Relaxed structures: F-43m BP(100) on Ia-3 Sc2O3(100)

10 cells of BP(100) on 1 of Sc2O3(100), with [012] along [001]; the film is strained by −2.8% and −2.8% in the plane and +1.5% along its normal. The learned potential PET-MAD placed the film on the substrate, for up to three pairs of terminations. DFT then relaxed up to 6 Å on each side of the interface, with the rest of the substrate held and the rest of the film rigid, and the same atoms of each slab alone.

The interface (B100O96P100Sc64), relaxed in r2SCAN+rVV10:
360
Lattice="9.8413 0 0 0 9.8413 0 0 0 57.6" pbc="T T F"
O 6.272 3.726 6.589
O 8.486 6.121 6.587
Sc 5.436 2.523 7.747
Sc 7.379 4.925 7.704
Sc 9.33 7.316 7.751
Sc 2.461 0.001 8.157
O 3.631 1.706 8.436
O 1.294 8.139 8.434
O 6.395 1.089 8.737
O 8.736 3.509 8.743
O 6.023 6.335 8.742
O 8.369 8.752 8.738
O 1.22 0.989 9.243
O 3.703 8.853 9.244
O 6.046 3.674 9.259
O 8.712 6.167 9.259
Sc 7.507 2.391 9.91
Sc 7.256 7.45 9.911
Sc 5.036 0.363 10.015
Sc 9.727 9.479 10.017
Sc 2.496 2.328 10.109
Sc 9.573 4.614 10.13
Sc 5.191 5.227 10.131
Sc 2.428 7.515 10.111
O 3.816 3.744 10.936
O 1.106 6.099 10.935
O 8.817 1.152 10.994
O 5.946 8.691 10.995
O 1.144 3.413 11.245
O 3.778 6.429 11.246
O 3.425 1.072 11.316
O 1.496 8.77 11.317
O 6.117 1.499 11.445
O 8.262 3.804 11.397
O 6.502 6.04 11.396
O 8.647 8.345 11.444
Sc 7.38 0 12.148
Sc 2.46 4.919 12.062
Sc 9.483 2.446 12.479
Sc 4.604 2.463 12.473
Sc 0.318 7.379 12.473
Sc 5.28 7.397 12.478
Sc 2.46 0 12.848
Sc 7.38 4.921 12.88
O 1.17 1.522 13.538
O 6.091 3.399 13.538
O 8.671 6.442 13.538
O 3.75 8.32 13.538
O 8.32 1.066 13.643
O 3.399 3.855 13.643
O 1.522 5.987 13.643
O 6.442 8.775 13.643
O 3.855 1.17 13.994
O 8.775 3.75 13.994
O 5.987 6.091 13.994
O 1.066 8.671 13.994
Sc 0 0.351 14.933
Sc 2.46 2.46 14.933
Sc 7.381 2.46 14.933
Sc 4.921 4.57 14.933
Sc 0 5.272 14.933
Sc 2.46 7.381 14.933
Sc 7.381 7.381 14.933
Sc 4.921 9.49 14.933
O 5.987 1.17 15.871
O 1.066 3.75 15.871
O 3.855 6.091 15.871
O 8.775 8.671 15.871
O 1.522 1.066 16.223
O 6.442 3.855 16.223
O 8.32 5.987 16.223
O 3.399 8.775 16.223
O 8.671 1.522 16.327
O 3.75 3.399 16.327
O 1.17 6.442 16.327
O 6.091 8.32 16.327
Sc 7.381 0 17.042
Sc 2.46 4.921 17.042
Sc 0.351 2.46 17.393
Sc 5.272 2.46 17.393
Sc 4.57 7.381 17.393
Sc 9.49 7.381 17.393
Sc 2.46 0 17.744
Sc 7.381 4.921 17.744
O 3.75 1.522 18.459
O 8.671 3.399 18.459
O 6.091 6.442 18.459
O 1.17 8.32 18.459
O 6.442 1.066 18.563
O 1.522 3.855 18.563
O 3.399 5.987 18.563
O 8.32 8.775 18.563
O 1.066 1.17 18.915
O 5.987 3.75 18.915
O 8.775 6.091 18.915
O 3.855 8.671 18.915
Sc 4.921 0.351 19.853
Sc 2.46 2.46 19.853
Sc 7.381 2.46 19.853
Sc 0 4.57 19.853
Sc 4.921 5.272 19.853
Sc 2.46 7.381 19.853
Sc 7.381 7.381 19.853
Sc 0 9.49 19.853
O 8.775 1.17 20.792
O 3.855 3.75 20.792
O 1.066 6.091 20.792
O 5.987 8.671 20.792
O 3.399 1.066 21.143
O 8.32 3.855 21.143
O 6.442 5.987 21.143
O 1.522 8.775 21.143
O 6.091 1.522 21.248
O 1.17 3.399 21.248
O 3.75 6.442 21.248
O 8.671 8.32 21.248
Sc 2.458 4.924 21.909
Sc 7.375 9.833 21.923
Sc 4.566 2.454 22.314
Sc 9.513 2.462 22.303
Sc 0.355 7.384 22.318
Sc 5.234 7.384 22.328
Sc 2.471 9.832 22.649
Sc 7.372 4.921 22.735
O 1.185 1.498 23.302
O 8.322 1.053 23.424
O 3.354 3.841 23.405
O 1.569 6.009 23.415
O 3.731 8.324 23.39
O 8.689 6.41 23.55
O 6.417 8.783 23.462
O 6.042 3.439 23.55
O 3.904 1.157 23.792
O 1.036 8.667 23.783
O 8.745 3.73 23.851
O 5.984 6.107 23.864
Sc 7.373 2.283 24.649
Sc 0.051 0.327 24.716
Sc 4.645 4.643 24.709
Sc 0.247 5.201 24.679
Sc 7.337 7.532 24.688
Sc 2.553 2.398 24.823
Sc 4.851 9.502 24.826
Sc 2.36 7.47 24.901
O 8.619 8.803 25.549
O 6.146 1.019 25.616
O 1.171 3.686 25.629
O 3.739 6.17 25.688
O 1.498 1.053 25.925
O 8.656 1.664 26.124
O 3.736 3.514 26.054
O 1.135 6.313 26.058
O 3.453 8.752 26.095
O 6.111 8.165 26.26
Sc 7.438 9.83 26.74
Sc 2.419 4.932 26.943
Sc 0.445 2.248 27.029
Sc 4.472 7.489 27.184
O 0.596 4.13 28.034
O 4.328 5.491 27.996
P 0.139 0.391 28.939
B 8.013 0.003 29.15
B 9.642 4.067 29.083
B 5.12 5.53 29.054
B 3.457 1.87 29.649
P 3.948 0.189 29.879
P 2.881 3.543 29.886
P 1.776 6.916 29.866
P 5.002 7.248 29.945
P 6.011 4.094 29.977
P 8.787 5.536 30.005
P 6.956 1.345 30.059
P 9.779 2.333 30.108
P 7.991 8.279 30.176
B 1.045 8.945 30.303
B 3.393 6.866 31.04
B 5.416 0.842 31.107
B 4.45 3.817 31.117
B 7.391 4.812 31.14
B 0.524 5.93 31.092
B 6.429 7.747 31.139
B 2.359 9.687 31.121
B 1.484 2.861 31.151
B 8.346 1.891 31.261
B 9.485 8.71 31.266
P 0.988 4.393 32.237
P 3.908 5.351 32.218
P 8.883 0.367 32.341
P 1.977 1.355 32.274
P 4.921 2.333 32.282
P 7.881 3.378 32.348
P 6.883 6.277 32.312
P 2.983 8.286 32.298
P 5.918 9.231 32.299
P 0.009 7.26 32.396
B 3.443 1.862 33.432
B 6.386 2.858 33.448
B 9.376 3.87 33.442
B 2.467 4.831 33.411
B 5.384 5.812 33.417
B 0.515 0.897 33.46
B 8.353 6.77 33.481
B 1.512 7.768 33.47
B 4.44 8.761 33.454
B 7.386 9.742 33.452
P 3.941 0.397 34.592
P 6.887 1.38 34.595
P 0.01 2.376 34.588
P 2.954 3.35 34.573
P 5.889 4.338 34.585
P 8.859 5.313 34.612
P 1.983 6.292 34.596
P 4.92 7.283 34.591
P 7.868 8.262 34.603
P 0.996 9.25 34.597
B 5.413 0.89 35.739
B 8.366 1.875 35.739
B 1.477 2.859 35.739
B 4.429 3.843 35.739
B 7.381 4.827 35.739
B 0.493 5.811 35.739
B 3.445 6.795 35.739
B 6.397 7.779 35.739
B 9.35 8.764 35.739
B 2.461 9.748 35.739
P 8.858 0.398 36.888
P 1.969 1.383 36.888
P 4.921 2.367 36.888
P 7.873 3.351 36.888
P 0.985 4.335 36.888
P 3.937 5.319 36.888
P 6.889 6.303 36.888
P 0 7.287 36.888
P 2.953 8.271 36.888
P 5.905 9.255 36.888
B 0.493 0.89 38.036
B 3.445 1.875 38.036
B 6.397 2.859 38.036
B 9.35 3.843 38.036
B 2.461 4.827 38.036
B 5.413 5.811 38.036
B 8.366 6.795 38.036
B 1.477 7.779 38.036
B 4.429 8.764 38.036
B 7.381 9.748 38.036
P 3.937 0.398 39.185
P 6.889 1.383 39.185
P 0 2.367 39.185
P 2.953 3.351 39.185
P 5.905 4.335 39.185
P 8.858 5.319 39.185
P 1.969 6.303 39.185
P 4.921 7.287 39.185
P 7.873 8.271 39.185
P 0.985 9.255 39.185
B 5.413 0.89 40.334
B 8.366 1.875 40.334
B 1.477 2.859 40.334
B 4.429 3.843 40.334
B 7.381 4.827 40.334
B 0.493 5.811 40.334
B 3.445 6.795 40.334
B 6.397 7.779 40.334
B 9.35 8.764 40.334
B 2.461 9.748 40.334
P 8.858 0.398 41.483
P 1.969 1.383 41.483
P 4.921 2.367 41.483
P 7.873 3.351 41.483
P 0.985 4.335 41.483
P 3.937 5.319 41.483
P 6.889 6.303 41.483
P 0 7.287 41.483
P 2.953 8.271 41.483
P 5.905 9.255 41.483
B 0.493 0.89 42.632
B 3.445 1.875 42.632
B 6.397 2.859 42.632
B 9.35 3.843 42.632
B 2.461 4.827 42.632
B 5.413 5.811 42.632
B 8.366 6.795 42.632
B 1.477 7.779 42.632
B 4.429 8.764 42.632
B 7.381 9.748 42.632
P 3.937 0.398 43.78
P 6.889 1.383 43.78
P 0 2.367 43.78
P 2.953 3.351 43.78
P 5.905 4.335 43.78
P 8.858 5.319 43.78
P 1.969 6.303 43.78
P 4.921 7.287 43.78
P 7.873 8.271 43.78
P 0.985 9.255 43.78
B 5.413 0.89 44.929
B 8.366 1.875 44.929
B 1.477 2.859 44.929
B 4.429 3.843 44.929
B 7.381 4.827 44.929
B 0.493 5.811 44.929
B 3.445 6.795 44.929
B 6.397 7.779 44.929
B 9.35 8.764 44.929
B 2.461 9.748 44.929
P 8.858 0.398 46.078
P 1.969 1.383 46.078
P 4.921 2.367 46.078
P 7.873 3.351 46.078
P 0.985 4.335 46.078
P 3.937 5.319 46.078
P 6.889 6.303 46.078
P 0 7.287 46.078
P 2.953 8.271 46.078
P 5.905 9.255 46.078
B 0.493 0.891 47.222
B 3.446 1.875 47.227
B 6.397 2.859 47.222
B 9.351 3.844 47.227
B 2.461 4.827 47.222
B 5.414 5.812 47.227
B 8.366 6.796 47.222
B 1.478 7.78 47.227
B 4.429 8.764 47.222
B 7.382 9.748 47.227
P 3.936 0.398 48.366
P 6.889 1.386 48.367
P 0 2.366 48.366
P 2.953 3.354 48.367
P 5.904 4.334 48.366
P 8.857 5.322 48.367
P 1.968 6.302 48.366
P 4.921 7.291 48.367
P 7.873 8.271 48.366
P 0.984 9.259 48.367
B 5.414 0.889 49.526
B 8.367 1.878 49.528
B 1.477 2.857 49.526
B 4.43 3.846 49.528
B 7.382 4.825 49.526
B 0.494 5.815 49.528
B 3.446 6.794 49.526
B 6.399 7.783 49.528
B 9.35 8.762 49.526
B 2.462 9.751 49.528
P 8.687 0.342 50.727
P 2.133 1.438 50.734
P 4.751 2.31 50.727
P 8.038 3.406 50.734
P 0.814 4.279 50.727
P 4.101 5.375 50.734
P 6.719 6.247 50.727
P 0.165 7.343 50.734
P 2.782 8.215 50.727
P 6.07 9.311 50.734
B 0.49 0.886 51.037
B 6.395 2.854 51.037
B 2.459 4.822 51.037
B 8.363 6.791 51.037
B 4.427 8.759 51.037
